Relaxed structures: Fm-3m Al(100) on Fm-3m KF(100)

16 cells of Al(100) on 9 of KF(100), with [01-1] along [011]; the film is strained by −0.5% and −0.5% in the plane and +0.7% along its normal. The learned potential PET-MAD placed the film on the substrate, for up to three pairs of terminations. DFT then relaxed up to 6 Å on each side of the interface, with the rest of the substrate held and the rest of the film rigid, and the same atoms of each slab alone.

The interface (Al96F63K63), relaxed in r2SCAN+rVV10:
222
Lattice="11.1933 0 0 0 11.1933 0 0 0 43.2" pbc="T T F"
K 0 0 6.865
K 3.731 0 6.865
K 7.462 0 6.865
F 1.865 1.864 6.887
F 5.596 1.864 6.887
F 9.328 1.864 6.887
K 0 3.731 6.865
K 3.731 3.731 6.865
K 7.462 3.731 6.865
F 1.865 5.595 6.887
F 5.596 5.595 6.887
F 9.328 5.595 6.887
K 0 7.462 6.865
K 3.731 7.462 6.865
K 7.462 7.462 6.865
F 1.865 9.326 6.887
F 5.596 9.326 6.887
F 9.328 9.326 6.887
F 0.004 0.005 9.498
F 3.735 0.005 9.498
F 7.466 0.005 9.498
K 1.875 1.873 9.511
K 5.606 1.873 9.511
K 9.337 1.873 9.511
F 0.004 3.737 9.498
F 3.735 3.737 9.498
F 7.466 3.737 9.498
K 1.875 5.604 9.511
K 5.606 5.604 9.511
K 9.337 5.604 9.511
F 0.004 7.468 9.498
F 3.735 7.468 9.498
F 7.466 7.468 9.498
K 1.875 9.335 9.511
K 5.606 9.335 9.511
K 9.337 9.335 9.511
K 0 0 12.155
K 3.731 0 12.155
K 7.462 0 12.155
F 1.866 1.866 12.155
F 5.597 1.866 12.155
F 9.328 1.866 12.155
K 0 3.731 12.155
K 3.731 3.731 12.155
K 7.462 3.731 12.155
F 1.866 5.597 12.155
F 5.597 5.597 12.155
F 9.328 5.597 12.155
K 0 7.462 12.155
K 3.731 7.462 12.155
K 7.462 7.462 12.155
F 1.866 9.328 12.155
F 5.597 9.328 12.155
F 9.328 9.328 12.155
F 0 0 14.793
F 3.731 0 14.793
F 7.462 0 14.793
K 1.866 1.866 14.793
K 5.597 1.866 14.793
K 9.328 1.866 14.793
F 0 3.731 14.793
F 3.731 3.731 14.793
F 7.462 3.731 14.793
K 1.866 5.597 14.793
K 5.597 5.597 14.793
K 9.328 5.597 14.793
F 0 7.462 14.793
F 3.731 7.462 14.793
F 7.462 7.462 14.793
K 1.866 9.328 14.793
K 5.597 9.328 14.793
K 9.328 9.328 14.793
K 0 0 17.431
K 3.731 0 17.431
K 7.462 0 17.431
F 1.866 1.866 17.431
F 5.597 1.866 17.431
F 9.328 1.866 17.431
K 0 3.731 17.431
K 3.731 3.731 17.431
K 7.462 3.731 17.431
F 1.866 5.597 17.431
F 5.597 5.597 17.431
F 9.328 5.597 17.431
K 0 7.462 17.431
K 3.731 7.462 17.431
K 7.462 7.462 17.431
F 1.866 9.328 17.431
F 5.597 9.328 17.431
F 9.328 9.328 17.431
F 0.004 0 20.044
K 5.6 1.855 20.018
K 5.601 5.612 20.017
F 0.004 7.466 20.044
F 3.776 0.043 20.12
F 7.425 0.042 20.12
K 1.855 1.862 20.051
K 9.345 1.861 20.05
F 0.004 3.733 20.062
K 1.855 5.604 20.05
K 9.346 5.604 20.051
F 3.776 7.423 20.12
F 7.425 7.423 20.121
K 1.874 9.33 20.052
K 5.601 9.329 20.065
K 9.329 9.329 20.052
F 3.816 3.734 20.184
F 7.385 3.733 20.186
F 1.903 1.849 22.571
F 9.305 1.849 22.571
F 1.9 5.623 22.571
F 9.307 5.624 22.572
F 1.869 9.332 22.571
F 5.603 9.332 22.593
F 9.337 9.332 22.572
K 0.006 0.003 22.747
K 0.006 7.469 22.747
K 0.007 3.735 22.753
K 3.661 7.541 22.828
K 7.544 7.541 22.829
K 3.662 11.122 22.828
K 7.544 11.122 22.826
K 3.539 3.739 22.851
K 7.669 3.738 22.852
F 5.604 2.162 23.867
F 5.605 5.335 23.866
Al 5.605 2.256 25.672
Al 5.605 5.253 25.671
Al 0.009 2.36 26.234
Al 2.807 2.353 26.226
Al 8.404 2.353 26.225
Al 0.009 5.167 26.232
Al 2.807 5.176 26.223
Al 8.404 5.176 26.223
Al 0.009 7.967 26.287
Al 2.797 7.972 26.277
Al 5.605 7.981 26.256
Al 8.414 7.972 26.277
Al 5.605 10.728 26.259
Al 0.009 10.755 26.289
Al 2.797 10.752 26.278
Al 8.414 10.751 26.278
Al 4.257 3.765 28.115
Al 6.955 3.765 28.115
Al 4.228 0.993 28.203
Al 6.984 0.993 28.202
Al 1.417 3.765 28.233
Al 9.794 3.765 28.233
Al 4.227 6.535 28.203
Al 6.984 6.535 28.203
Al 1.412 0.976 28.253
Al 9.799 0.976 28.253
Al 1.411 6.553 28.252
Al 9.8 6.553 28.252
Al 1.409 9.361 28.275
Al 4.204 9.36 28.266
Al 7.007 9.36 28.265
Al 9.802 9.361 28.275
Al 0.009 2.37 30.296
Al 2.826 2.378 30.276
Al 5.606 2.375 30.263
Al 8.385 2.378 30.277
Al 0.009 5.16 30.296
Al 2.826 5.15 30.276
Al 5.606 5.154 30.263
Al 8.385 5.15 30.276
Al 2.819 7.948 30.294
Al 8.392 7.948 30.294
Al 0.009 7.956 30.312
Al 5.606 7.954 30.295
Al 0.009 10.766 30.312
Al 2.819 10.774 30.294
Al 5.606 10.768 30.295
Al 8.392 10.774 30.294
Al 1.408 0.966 32.335
Al 4.206 0.966 32.335
Al 7.005 0.966 32.335
Al 9.803 0.966 32.335
Al 1.408 3.764 32.335
Al 4.206 3.764 32.335
Al 7.005 3.764 32.335
Al 9.803 3.764 32.335
Al 1.408 6.562 32.335
Al 4.206 6.562 32.335
Al 7.005 6.562 32.335
Al 9.803 6.562 32.335
Al 1.408 9.361 32.335
Al 4.206 9.361 32.335
Al 7.005 9.361 32.335
Al 9.803 9.361 32.335
Al 0.007 2.364 34.357
Al 2.805 2.364 34.357
Al 5.603 2.364 34.357
Al 8.402 2.364 34.357
Al 0.007 5.162 34.357
Al 2.805 5.162 34.357
Al 5.603 5.162 34.357
Al 8.402 5.162 34.357
Al 0.007 7.96 34.357
Al 2.805 7.96 34.357
Al 5.603 7.96 34.357
Al 8.402 7.96 34.357
Al 0.007 10.759 34.357
Al 2.805 10.759 34.357
Al 5.603 10.759 34.357
Al 8.402 10.759 34.357
Al 1.406 0.963 36.394
Al 4.205 0.963 36.394
Al 7.003 0.963 36.394
Al 9.801 0.963 36.394
Al 1.406 3.761 36.394
Al 4.205 3.761 36.394
Al 7.003 3.761 36.394
Al 9.801 3.761 36.394
Al 1.406 6.56 36.394
Al 4.205 6.56 36.394
Al 7.003 6.56 36.394
Al 9.801 6.56 36.394
Al 1.406 9.358 36.394
Al 4.205 9.358 36.394
Al 7.003 9.358 36.394
Al 9.801 9.358 36.394

The strained slab of Fm-3m Al(100) alone (Al96), relaxed in r2SCAN+rVV10:
96
Lattice="11.1933 0 0 0 11.1933 0 0 0 24" pbc="T T F"
Al 0.008 2.368 6.862
Al 2.807 2.368 6.862
Al 5.605 2.368 6.862
Al 8.403 2.368 6.862
Al 0.008 5.166 6.862
Al 2.807 5.166 6.862
Al 5.605 5.166 6.862
Al 8.403 5.166 6.862
Al 0.008 7.964 6.862
Al 2.807 7.964 6.862
Al 5.605 7.964 6.862
Al 8.403 7.964 6.862
Al 0.008 10.763 6.862
Al 2.807 10.763 6.862
Al 5.605 10.763 6.862
Al 8.403 10.763 6.862
Al 1.407 0.969 8.888
Al 4.206 0.969 8.888
Al 7.004 0.969 8.888
Al 9.802 0.969 8.888
Al 1.407 3.767 8.888
Al 4.206 3.767 8.888
Al 7.004 3.767 8.888
Al 9.802 3.767 8.888
Al 1.407 6.565 8.888
Al 4.206 6.565 8.888
Al 7.004 6.565 8.888
Al 9.802 6.565 8.888
Al 1.407 9.364 8.888
Al 4.206 9.364 8.888
Al 7.004 9.364 8.888
Al 9.802 9.364 8.888
Al 0.009 2.368 10.955
Al 2.807 2.368 10.955
Al 5.605 2.368 10.955
Al 8.403 2.368 10.955
Al 0.009 5.166 10.955
Al 2.807 5.166 10.955
Al 5.605 5.166 10.955
Al 8.403 5.166 10.955
Al 0.009 7.965 10.955
Al 2.807 7.965 10.955
Al 5.605 7.965 10.955
Al 8.403 7.965 10.955
Al 0.009 10.763 10.955
Al 2.807 10.763 10.955
Al 5.605 10.763 10.955
Al 8.403 10.763 10.955
Al 1.408 0.969 13.013
Al 4.206 0.969 13.013
Al 7.005 0.969 13.013
Al 9.803 0.969 13.013
Al 1.408 3.767 13.013
Al 4.206 3.767 13.013
Al 7.005 3.767 13.013
Al 9.803 3.767 13.013
Al 1.408 6.566 13.013
Al 4.206 6.566 13.013
Al 7.005 6.566 13.013
Al 9.803 6.566 13.013
Al 1.408 9.364 13.013
Al 4.206 9.364 13.013
Al 7.005 9.364 13.013
Al 9.803 9.364 13.013
Al 0.007 2.367 15.036
Al 2.805 2.367 15.036
Al 5.603 2.367 15.036
Al 8.402 2.367 15.036
Al 0.007 5.165 15.036
Al 2.805 5.165 15.036
Al 5.603 5.165 15.036
Al 8.402 5.165 15.036
Al 0.007 7.963 15.036
Al 2.805 7.963 15.036
Al 5.603 7.963 15.036
Al 8.402 7.963 15.036
Al 0.007 10.762 15.036
Al 2.805 10.762 15.036
Al 5.603 10.762 15.036
Al 8.402 10.762 15.036
Al 1.406 0.966 17.073
Al 4.205 0.966 17.073
Al 7.003 0.966 17.073
Al 9.801 0.966 17.073
Al 1.406 3.764 17.073
Al 4.205 3.764 17.073
Al 7.003 3.764 17.073
Al 9.801 3.764 17.073
Al 1.406 6.563 17.073
Al 4.205 6.563 17.073
Al 7.003 6.563 17.073
Al 9.801 6.563 17.073
Al 1.406 9.361 17.073
Al 4.205 9.361 17.073
Al 7.003 9.361 17.073
Al 9.801 9.361 17.073
